Relaxed surfaces of AgRuO4 (I41/a)

Miller indices refer to the conventional cell with roughly a = 5.1 Å, c = 11.6 Å. A slab's termination, or an adsorbate's site, needn't be the most stable one. Unless it was free, the lattice is the bulk crystal's, which may come from another functional.

A (001) slab (8 Ag, 32 O and 8 Ru atoms), relaxed in r2SCAN:
48
Lattice="7.2626 0 0 -0.0008 7.2578 0 0 0 25.1185" pbc="T T F"
O 4.78 2.388 7.131
O 0.696 3.12 7.134
O 1.148 6.016 7.131
O 4.327 6.749 7.134
Ru 4.555 0.94 8.033
Ru 0.924 4.569 8.033
Ag 0.93 0.946 8.282
Ag 4.561 4.575 8.281
O 6.013 0.681 8.963
O 3.107 1.208 8.976
O 2.382 4.31 8.963
O 6.738 4.837 8.975
O 0.568 2.476 10.156
O 4.924 3.059 10.162
O 4.199 6.105 10.156
O 1.292 6.688 10.161
Ag 2.747 2.776 11.1
Ru 6.381 2.777 11.082
Ru 2.749 6.406 11.082
Ag 6.377 6.405 11.099
O 3.06 0.591 12.008
O 6.076 1.333 12.011
O 6.691 4.22 12.008
O 2.444 4.962 12.012
O 1.25 2.411 13.107
O 4.266 3.153 13.111
O 4.881 6.039 13.107
O 0.635 6.782 13.111
Ru 0.945 0.967 14.036
Ag 4.579 0.968 14.019
Ag 0.948 4.597 14.019
Ru 4.576 4.596 14.037
O 2.402 0.685 14.957
O 6.758 1.268 14.962
O 6.033 4.314 14.957
O 3.126 4.897 14.962
O 4.219 2.536 16.143
O 0.587 6.165 16.144
O 1.313 3.063 16.155
O 4.943 6.692 16.155
Ag 6.396 2.797 16.837
Ag 2.765 6.426 16.837
Ru 2.771 2.804 17.085
Ru 6.401 6.433 17.086
O 6.63 0.624 17.985
O 2.546 1.356 17.987
O 2.999 4.252 17.984
O 6.177 4.985 17.988

A (001) slab (8 Ag, 32 O and 8 Ru atoms), relaxed in r2SCAN:
48
Lattice="7.2626 0 0 -0.0008 7.2578 0 0 0 25.1296" pbc="T T F"
O 0.54 2.558 7.129
O 4.905 3.02 7.141
O 4.171 6.187 7.129
O 1.274 6.649 7.141
Ru 6.358 2.789 8.033
Ru 2.726 6.418 8.033
Ag 2.737 2.787 8.298
Ag 6.368 6.416 8.299
O 3.006 0.609 8.971
O 6.098 1.336 8.97
O 6.637 4.238 8.971
O 2.466 4.965 8.97
O 1.222 2.426 10.166
O 4.277 3.154 10.163
O 4.853 6.055 10.166
O 0.645 6.783 10.163
Ru 0.942 0.972 11.094
Ag 4.575 0.975 11.103
Ag 0.943 4.604 11.103
Ru 4.572 4.601 11.094
O 2.393 0.67 12.011
O 6.762 1.279 12.024
O 6.024 4.299 12.011
O 3.13 4.908 12.024
O 4.209 2.487 13.105
O 1.314 3.096 13.119
O 0.577 6.116 13.105
O 4.945 6.725 13.119
Ru 2.766 2.795 14.035
Ag 6.395 2.792 14.027
Ag 2.763 6.421 14.027
Ru 6.397 6.423 14.035
O 6.693 0.612 14.967
O 2.485 1.34 14.964
O 3.062 4.241 14.967
O 6.116 4.969 14.964
O 4.872 2.431 16.16
O 0.701 3.157 16.159
O 1.24 6.06 16.16
O 4.332 6.786 16.159
Ag 0.971 0.979 16.831
Ag 4.602 4.608 16.831
Ru 4.612 0.977 17.097
Ru 0.98 4.606 17.097
O 6.065 0.746 17.988
O 3.168 1.209 18.001
O 2.433 4.375 17.989
O 6.799 4.837 18

A (103) slab (16 Ag, 64 O and 16 Ru atoms), relaxed in r2SCAN with the first 40 atoms held:
96
Lattice="10.2669 0 0 2.5363 9.6844 0 0 0 27.6648" pbc="T T F"
O 2.493 0.172 11.445
O 7.626 0.172 11.445
O 4.577 4.429 11.9
O 9.711 4.429 11.9
Ru 3.79 5.982 11.885
Ru 8.924 5.982 11.885
O 5.035 7.172 12.157
O 10.168 7.172 12.157
O 2.541 8.621 12.39
O 7.674 8.621 12.39
O 0.462 1.679 12.647
O 5.595 1.679 12.647
Ru 1.249 0.126 12.661
Ru 6.383 0.126 12.661
O 2.546 5.936 13.102
O 7.68 5.936 13.102
Ag 1.226 3.943 13.446
Ag 6.359 3.943 13.446
O 3.026 2.321 13.497
O 8.159 2.321 13.497
Ag 6.353 7.771 14.219
Ag 11.486 7.771 14.219
O 4.553 9.393 14.168
O 9.687 9.393 14.168
O 5.033 5.777 14.563
O 10.166 5.777 14.563
O 4.581 0.35 15.018
O 9.714 0.35 15.018
Ru 3.794 1.903 15.003
Ru 8.927 1.903 15.003
O 5.038 3.093 15.275
O 10.172 3.093 15.275
O 2.544 4.542 15.508
O 7.678 4.542 15.508
Ru 3.789 5.732 15.779
Ru 8.922 5.732 15.779
O 3.002 7.285 15.765
O 8.135 7.285 15.765
O 2.55 1.858 16.22
O 7.683 1.858 16.22
O 5.325 0.917 7.232
O 10.454 0.918 7.231
Ag 3.737 2.482 7.558
Ag 8.868 2.485 7.557
O 2.283 4.148 8.029
O 7.416 4.15 8.029
O 4.405 8.578 8.517
O 9.543 8.58 8.521
Ru 1.04 0.384 8.659
Ru 6.177 0.385 8.662
O 2.245 1.586 9.055
O 7.38 1.589 9.058
O 5.035 3.187 9.311
O 10.169 3.186 9.31
Ru 1.262 4.281 9.43
Ru 6.395 4.283 9.43
O 5.743 5.876 9.491
O 10.877 5.875 9.49
O 4.967 0.238 9.921
O 10.099 0.238 9.92
Ag 6.262 8.011 10.337
Ag 11.395 8.01 10.336
O 3.079 6.431 10.39
O 8.213 6.431 10.39
O 2.089 3.848 10.902
O 7.222 3.849 10.903
Ag 3.801 2.169 11.127
Ag 8.934 2.169 11.127
Ag 3.778 9.544 16.538
Ag 8.912 9.545 16.538
O 5.49 7.864 16.762
O 10.623 7.866 16.763
Ag 1.317 3.703 17.329
Ag 6.451 3.702 17.328
O 4.499 5.282 17.275
O 9.634 5.282 17.275
O 5.209 1.791 17.744
O 10.344 1.792 17.745
O 1.836 5.839 18.175
O 6.97 5.837 18.173
Ru 6.318 7.431 18.235
Ru 11.451 7.433 18.235
O 2.544 8.528 18.355
O 7.677 8.527 18.354
O 2.797 0.441 18.607
O 7.932 0.443 18.61
Ru 3.999 1.644 19.003
Ru 9.136 1.645 19.006
O 3.169 3.134 19.144
O 8.308 3.135 19.148
O 5.297 7.564 19.636
O 10.429 7.566 19.636
Ag 3.844 9.229 20.108
Ag 8.976 9.232 20.107
O 4.852 1.112 20.433
O 9.989 1.111 20.434

A (105) slab (20 Ag, 80 O and 20 Ru atoms), relaxed in r2SCAN with the first 52 atoms held:
120
Lattice="10.2669 0 0 -2.6005 14.1119 0 0 0 27.3353" pbc="T T F"
O 0.432 4.015 11.49
O 5.566 4.015 11.49
O 4.557 1.32 11.566
O 9.69 1.32 11.566
Ag 3.766 5.609 11.798
Ag 8.899 5.609 11.798
O -0.053 10.405 11.801
O 5.081 10.405 11.801
O -0.047 7.629 11.903
O 5.086 7.629 11.903
Ru 1.192 11.505 12.329
Ru 6.325 11.505 12.329
O 1.987 1.757 12.537
O 7.121 1.757 12.537
O 0.405 13.023 12.659
O 5.538 13.023 12.659
Ru 1.2 3.275 12.866
Ru 6.333 3.275 12.866
O 2.439 7.151 13.293
O 7.572 7.151 13.293
O 2.445 4.376 13.394
O 7.578 4.376 13.394
Ag -1.374 9.172 13.398
Ag 3.759 9.172 13.398
O -2.165 13.46 13.629
O 2.969 13.46 13.629
O 1.959 10.765 13.706
O 7.093 10.765 13.706
Ag 3.769 0.942 13.938
Ag 8.903 0.942 13.938
O -0.05 5.738 13.941
O 5.084 5.738 13.941
O -0.044 2.962 14.042
O 5.09 2.962 14.042
Ru 1.195 6.838 14.469
Ru 6.329 6.838 14.469
O -0.61 11.202 14.677
O 4.523 11.202 14.677
O 0.408 8.356 14.798
O 5.542 8.356 14.798
Ru -1.397 12.72 15.006
Ru 3.736 12.72 15.006
O 2.442 2.484 15.433
O 7.576 2.484 15.433
Ag 3.763 4.505 15.537
Ag 8.896 4.505 15.537
O -0.152 13.821 15.534
O 4.981 13.821 15.534
O 1.963 6.098 15.846
O 7.096 6.098 15.846
O 2.972 8.794 15.769
O 8.106 8.794 15.769
O 0.248 13.409 7.214
O 5.381 13.41 7.214
Ag 1.229 0.786 7.882
Ag 6.363 0.786 7.882
O 1.929 11.165 8.118
O 7.062 11.165 8.116
Ru 1.086 12.61 8.519
Ru 6.219 12.611 8.519
O -0.217 2.317 8.856
O 4.917 2.317 8.856
O 2.283 13.721 9.145
O 7.416 13.721 9.145
O 0.251 8.667 9.35
O 5.385 8.667 9.349
O 2.498 1.074 9.749
O 7.631 1.074 9.75
O -0.145 12.241 9.709
O 4.988 12.24 9.709
Ag -1.441 10.357 9.761
Ag 3.692 10.357 9.761
Ru 3.828 2.122 10.191
Ru 8.961 2.122 10.191
O 1.952 6.504 10.299
O 7.085 6.504 10.3
O 3.121 3.647 10.563
O 8.255 3.647 10.563
Ru 1.129 7.965 10.657
Ru 6.263 7.965 10.657
O 2.382 9.088 11.141
O 7.515 9.088 11.141
O 2.418 11.856 11.144
O 7.552 11.856 11.144
Ag -1.378 13.848 11.304
Ag 3.755 13.848 11.304
Ag 1.173 10.377 16.032
Ag 6.307 10.377 16.032
O 0.013 1.026 16.195
O 5.147 1.026 16.195
O 2.51 12.369 16.191
O 7.643 12.369 16.191
Ru 1.266 2.148 16.679
Ru 6.399 2.149 16.679
O -0.726 6.466 16.772
O 4.407 6.466 16.772
O 0.443 3.61 17.036
O 5.577 3.61 17.035
Ru -1.433 7.991 17.144
Ru 3.701 7.991 17.144
O -0.102 9.039 17.586
O 5.031 9.039 17.586
O -0.06 11.985 17.626
O 5.073 11.985 17.627
Ag 1.236 13.868 17.574
Ag 6.369 13.869 17.574
O 2.144 1.446 17.986
O 7.277 1.447 17.986
O 2.646 10.505 18.19
O 7.779 10.505 18.19
O 2.612 7.797 18.479
O 7.745 7.797 18.479
Ru -1.292 11.615 18.816
Ru 3.842 11.615 18.817
O -2.135 13.061 19.217
O 3 13.06 19.219
Ag 1.166 9.328 19.453
Ag 6.299 9.327 19.453
O -0.453 10.816 20.121
O 4.68 10.815 20.122

A (112) slab (8 Ag, 32 O and 8 Ru atoms), relaxed in r2SCAN:
48
Lattice="6.9191 0 0 0.0237 7.2577 0 0 0 27.0969" pbc="T T F"
O 3.565 2.72 7.044
O 6.891 2.316 8.015
O 2.128 0.567 8.294
O 6.483 6.745 8.51
Ru 3.807 2.928 8.7
Ru 0.516 0.9 8.832
O 4.803 4.363 8.913
Ag 0.281 4.485 9.015
Ag 4.02 6.56 9.11
O 4.556 1.542 9.456
O 2.313 3.27 9.548
O 1.905 6.027 10.305
O 0.449 1.248 10.543
O 0.062 4.244 11.333
O 4.845 6.021 11.274
O 4.454 3.154 11.76
Ag 2.007 2.766 11.945
Ag 5.454 0.972 11.975
Ru 1.97 6.383 12.006
Ru 5.426 4.568 12.058
O 2.923 0.558 12.18
O 2.616 4.961 12.779
O 0.436 6.718 12.753
O 0.014 2.43 13.33
O 5.475 4.88 13.77
O 5.053 0.593 14.348
O 2.873 2.35 14.322
O 2.565 6.754 14.921
Ru 0.063 2.743 15.043
Ru 3.519 0.929 15.095
Ag 0.035 6.339 15.126
Ag 3.482 4.546 15.156
O 1.035 4.157 15.34
O 0.643 1.291 15.826
O 5.427 3.067 15.767
O 5.04 6.064 16.557
O 3.584 1.284 16.796
O 3.176 4.041 17.553
O 0.934 5.769 17.645
Ag 1.47 0.752 17.991
Ag 5.208 2.826 18.085
O 0.686 2.948 18.188
Ru 4.973 6.412 18.268
Ru 1.682 4.384 18.401
O 5.926 0.567 18.591
O 3.362 6.744 18.807
O 5.517 4.995 19.086
O 1.925 4.592 20.057
